Relaxed crystal structures

VSb2O5 (C2/c), relaxed in r2SCAN+U:
{"group": "C2/c", "cell": {"a": 18.964, "b": 4.633, "c": 5.708, "beta": 102.64}, "sites": [["Sb", "8f", 0.16, 0.2668, 0.1073], ["V", "4e", 0, 0.3871, 0.25], ["O", "4e", 0, 0.0418, 0.25], ["O", "8f", 0.0688, 0.4953, 0.0451], ["O", "8f", 0.2042, 0.5324, 0.3708]]}

BaVO3 (Cmc21), relaxed in r2SCAN+U:
{"group": "Cmc2_1", "cell": {"a": 5.589, "b": 12.462, "c": 5.179}, "sites": [["Ba", "4a", 0, 0.3711, 0.75], ["V", "4a", 0, 0.0497, -0.1466], ["O", "4a", 0, 0.177, -0.0306], ["O", "8b", 0.2192, 0.9726, 0.0713]]}

RaVO3 (P63/mmc), relaxed in r2SCAN+U:
{"group": "P6_3/mmc", "cell": {"a": 5.955, "c": 4.736}, "sites": [["Ra", "2d", "1/3", "2/3", 0.75], ["V", "2a", 0, 0, 0], ["O", "6h", 0.1488, 0.2976, 0.25]]}

Na3Bi3V2O10 (Amm2), relaxed in r2SCAN+U:
{"group": "Amm2", "cell": {"a": 5.533, "b": 11.014, "c": 9.751}, "sites": [["Na", "2a", 0, 0, 0.655], ["Na", "4d", 0, 0.2536, 0.9559], ["Bi", "2b", 0.5, 0, 0.4544], ["Bi", "4e", 0.5, 0.2579, 0.1667], ["V", "2a", 0, 0, 0.1267], ["V", "2b", 0.5, 0, 0.9919], ["O", "2a", 0, 0, 0.2939], ["O", "2b", 0.5, 0, 0.8222], ["O", "8f", 0.2585, 0.1129, 0.0622], ["O", "8f", 0.2654, 0.3704, 0.0591]]}
